Relaxed structures: Fe3Al5

Films of Fe3Al5 with (110) faces were cut to different thicknesses. Each has the bulk's composition, and bare surfaces. The in-plane lattice was held at the bulk's, and all atoms relaxed.

Fe3Al5 (P4/mmm), relaxed in r2SCAN+rVV10:
{"group": "P4/mmm", "cell": {"a": 2.929, "c": 11.34}, "sites": [["Al", "1b", 0, 0, 0.5], ["Al", "2g", 0, 0, 0.266], ["Al", "2h", 0.5, 0.5, 0.1149], ["Fe", "1a", 0, 0, 0], ["Fe", "2h", 0.5, 0.5, 0.3738]]}

The (110) surface of Fe3Al5 (P4/mmm), 4.1 Å film, spin-polarized, relaxed in r2SCAN:
16
Lattice="11.3622 0 0 0 4.1494 0 0 0 15.074" pbc="T T F"
Al 5.681 2.075 6.038
Al 1.335 0 6.124
Al 10.027 0 6.124
Al 2.827 2.075 6.371
Al 8.535 2.075 6.371
Fe 4.406 0 6.778
Fe 6.956 0 6.778
Fe 0 2.075 6.762
Fe 0 0 8.312
Fe 4.406 2.075 8.296
Fe 6.956 2.075 8.296
Al 2.827 0 8.703
Al 8.535 0 8.703
Al 5.681 0 9.036
Al 1.335 2.075 8.95
Al 10.027 2.075 8.95

The (110) surface of Fe3Al5 (P4/mmm), 4.1 Å film, spin-polarized, relaxed in PBEsol:
16
Lattice="11.3717 0 0 0 4.148 0 0 0 15.074" pbc="T T F"
Al 5.686 2.074 6.097
Al 1.355 0 6.219
Al 10.016 0 6.219
Al 2.92 2.074 6.345
Al 8.451 2.074 6.345
Fe 4.42 0 6.763
Fe 6.952 0 6.763
Fe 0 2.074 6.768
Fe 0 0 8.306
Fe 4.42 2.074 8.311
Fe 6.952 2.074 8.311
Al 2.92 0 8.729
Al 8.451 0 8.729
Al 1.355 2.074 8.855
Al 10.016 2.074 8.855
Al 5.686 0 8.977

The (110) surface of Fe3Al5 (P4/mmm), 6.2 Å film, spin-polarized, relaxed in r2SCAN (doubtful):
24
Lattice="11.3622 0 0 0 4.1494 0 0 0 17.148" pbc="T T F"
Al 1.331 0 6.326
Al 10.031 0 6.326
Fe 4.243 0 6.409
Fe 7.119 0 6.409
Fe 0 2.075 6.43
Al 2.9 2.075 6.371
Al 8.462 2.075 6.371
Al 5.681 2.075 6.621
Fe 0 0 8.574
Al 2.958 0 8.574
Al 5.681 0 8.574
Al 8.404 0 8.574
Al 1.321 2.075 8.574
Fe 4.145 2.075 8.574
Fe 7.218 2.075 8.574
Al 10.041 2.075 8.574
Al 5.681 2.075 10.527
Fe 4.243 0 10.739
Fe 7.119 0 10.739
Fe 0 2.075 10.718
Al 1.331 0 10.822
Al 10.031 0 10.822
Al 2.9 2.075 10.777
Al 8.462 2.075 10.777

The (110) surface of Fe3Al5 (P4/mmm), 6.2 Å film, spin-polarized, relaxed in PBEsol:
24
Lattice="11.3717 0 0 0 4.148 0 0 0 17.148" pbc="T T F"
Al 1.314 0 6.386
Al 10.058 0 6.386
Al 2.959 2.074 6.383
Al 8.413 2.074 6.383
Fe 4.357 0 6.544
Fe 7.015 0 6.544
Fe 0 2.074 6.52
Al 5.686 2.074 6.49
Fe 0 0 8.574
Al 2.983 0 8.574
Al 5.686 0 8.574
Al 8.388 0 8.574
Al 1.306 2.074 8.574
Fe 4.219 2.074 8.574
Fe 7.153 2.074 8.574
Al 10.065 2.074 8.574
Fe 4.357 0 10.604
Fe 7.015 0 10.604
Fe 0 2.074 10.628
Al 5.686 2.074 10.658
Al 1.314 0 10.762
Al 10.058 0 10.762
Al 2.959 2.074 10.765
Al 8.413 2.074 10.765

The (110) surface of Fe3Al5 (P4/mmm), 8.3 Å film, spin-polarized, relaxed in r2SCAN (doubtful):
32
Lattice="11.3622 0 0 0 4.1494 0 0 0 19.222" pbc="T T F"
Al 1.341 0 6.371
Fe 4.279 0 6.429
Fe 7.083 0 6.429
Al 10.022 0 6.371
Fe 0 2.075 6.418
Al 2.922 2.075 6.412
Al 8.44 2.075 6.412
Al 5.681 2.075 6.62
Fe 0 0 8.523
Al 2.995 0 8.544
Al 8.367 0 8.544
Al 1.307 2.075 8.599
Fe 4.186 2.075 8.553
Fe 7.177 2.075 8.553
Al 10.055 2.075 8.599
Al 5.681 0 8.682
Al 5.681 2.075 10.54
Al 1.307 0 10.623
Al 10.055 0 10.623
Fe 4.186 0 10.669
Fe 7.177 0 10.669
Fe 0 2.075 10.699
Al 2.995 2.075 10.678
Al 8.367 2.075 10.678
Al 5.681 0 12.602
Fe 0 0 12.804
Al 2.922 0 12.81
Al 8.44 0 12.81
Fe 4.279 2.075 12.793
Fe 7.083 2.075 12.793
Al 1.341 2.075 12.851
Al 10.022 2.075 12.851

The (110) surface of Fe3Al5 (P4/mmm), 8.3 Å film, spin-polarized, relaxed in PBEsol:
32
Lattice="11.3717 0 0 0 4.148 0 0 0 19.222" pbc="T T F"
Al 1.321 0 6.391
Al 10.051 0 6.391
Al 2.976 2.074 6.359
Al 5.686 2.074 6.438
Al 8.395 2.074 6.359
Fe 0 2.074 6.498
Fe 4.41 0 6.606
Fe 6.962 0 6.606
Fe 4.215 2.074 8.52
Fe 7.156 2.074 8.52
Fe 0 0 8.555
Al 2.989 0 8.586
Al 8.382 0 8.586
Al 1.301 2.074 8.557
Al 10.071 2.074 8.557
Al 5.686 0 8.719
Al 5.686 2.074 10.503
Al 2.989 2.074 10.636
Al 8.382 2.074 10.636
Al 1.301 0 10.665
Fe 4.215 0 10.702
Fe 7.156 0 10.702
Al 10.071 0 10.665
Fe 0 2.074 10.667
Fe 4.41 2.074 12.616
Fe 6.962 2.074 12.616
Fe 0 0 12.724
Al 5.686 0 12.784
Al 1.321 2.074 12.831
Al 10.051 2.074 12.831
Al 2.976 0 12.863
Al 8.395 0 12.863

The (110) surface of Fe3Al5 (P4/mmm), 10.4 Å film, spin-polarized, relaxed in r2SCAN (doubtful):
40
Lattice="11.3622 0 0 0 4.1494 0 0 0 21.296" pbc="T T F"
Al 5.681 2.075 6.208
Al 1.354 0 6.316
Al 10.008 0 6.316
Al 2.97 2.075 6.276
Al 8.392 2.075 6.276
Fe 0 2.075 6.375
Fe 4.402 0 6.583
Fe 6.96 0 6.583
Fe 0 0 8.502
Al 2.957 0 8.545
Al 8.405 0 8.545
Al 1.303 2.075 8.534
Fe 4.256 2.075 8.474
Fe 7.106 2.075 8.474
Al 10.059 2.075 8.534
Al 5.681 0 8.725
Al 1.293 0 10.648
Fe 4.176 0 10.648
Fe 7.186 0 10.648
Al 10.069 0 10.648
Fe 0 2.075 10.648
Al 2.973 2.075 10.648
Al 5.681 2.075 10.648
Al 8.389 2.075 10.648
Al 5.681 0 12.571
Fe 0 0 12.794
Al 2.957 0 12.751
Al 8.405 0 12.751
Al 1.303 2.075 12.762
Fe 4.256 2.075 12.822
Fe 7.106 2.075 12.822
Al 10.059 2.075 12.762
Fe 4.402 0 14.713
Fe 6.96 0 14.713
Fe 0 2.075 14.921
Al 1.354 0 14.98
Al 10.008 0 14.98
Al 2.97 2.075 15.02
Al 8.392 2.075 15.02
Al 5.681 2.075 15.088

The (110) surface of Fe3Al5 (P4/mmm), 10.4 Å film, spin-polarized, relaxed in PBEsol:
40
Lattice="11.3717 0 0 0 4.148 0 0 0 21.296" pbc="T T F"
Al 1.322 0 6.379
Al 10.049 0 6.379
Al 2.98 2.074 6.352
Al 5.686 2.074 6.399
Al 8.392 2.074 6.352
Fe 0 2.074 6.488
Fe 4.409 0 6.625
Fe 6.963 0 6.625
Fe 0 0 8.545
Al 1.301 2.074 8.55
Fe 4.243 2.074 8.519
Fe 7.128 2.074 8.519
Al 10.071 2.074 8.55
Al 2.976 0 8.578
Al 8.396 0 8.578
Al 5.686 0 8.73
Al 1.29 0 10.648
Fe 4.203 0 10.648
Fe 7.169 0 10.648
Al 10.082 0 10.648
Fe 0 2.074 10.648
Al 3.006 2.074 10.648
Al 5.686 2.074 10.648
Al 8.365 2.074 10.648
Al 5.686 0 12.566
Al 2.976 0 12.718
Al 8.396 0 12.718
Al 1.301 2.074 12.747
Al 10.071 2.074 12.747
Fe 0 0 12.752
Fe 4.243 2.074 12.777
Fe 7.128 2.074 12.777
Fe 4.409 0 14.671
Fe 6.963 0 14.671
Fe 0 2.074 14.808
Al 1.322 0 14.917
Al 10.049 0 14.917
Al 2.98 2.074 14.944
Al 5.686 2.074 14.897
Al 8.392 2.074 14.944

The (110) surface of Fe3Al5 (P4/mmm), 10.4 Å film, spin-polarized, relaxed in r2SCAN+rVV10 (doubtful):
40
Lattice="11.34 0 0 0 4.1428 0 0 0 21.296" pbc="T T F"
Al 5.67 2.071 6.205
Al 1.349 0 6.321
Al 9.991 0 6.321
Al 2.962 2.071 6.278
Al 8.378 2.071 6.278
Fe 0 2.071 6.389
Fe 4.396 0 6.598
Fe 6.944 0 6.598
Fe 0 0 8.509
Al 1.301 2.071 8.536
Fe 4.248 2.071 8.475
Fe 7.091 2.071 8.475
Al 10.039 2.071 8.536
Al 2.947 0 8.552
Al 8.393 0 8.552
Al 5.67 0 8.734
Al 1.29 0 10.648
Fe 4.168 0 10.648
Fe 7.171 0 10.648
Al 10.05 0 10.648
Fe 0 2.071 10.648
Al 2.966 2.071 10.648
Al 5.67 2.071 10.648
Al 8.373 2.071 10.648
Al 5.67 0 12.562
Al 2.947 0 12.745
Al 8.393 0 12.745
Fe 0 0 12.787
Al 1.301 2.071 12.76
Fe 4.248 2.071 12.821
Fe 7.091 2.071 12.821
Al 10.039 2.071 12.76
Fe 4.396 0 14.698
Fe 6.944 0 14.698
Fe 0 2.071 14.907
Al 1.349 0 14.975
Al 9.991 0 14.975
Al 2.962 2.071 15.018
Al 8.378 2.071 15.018
Al 5.67 2.071 15.091
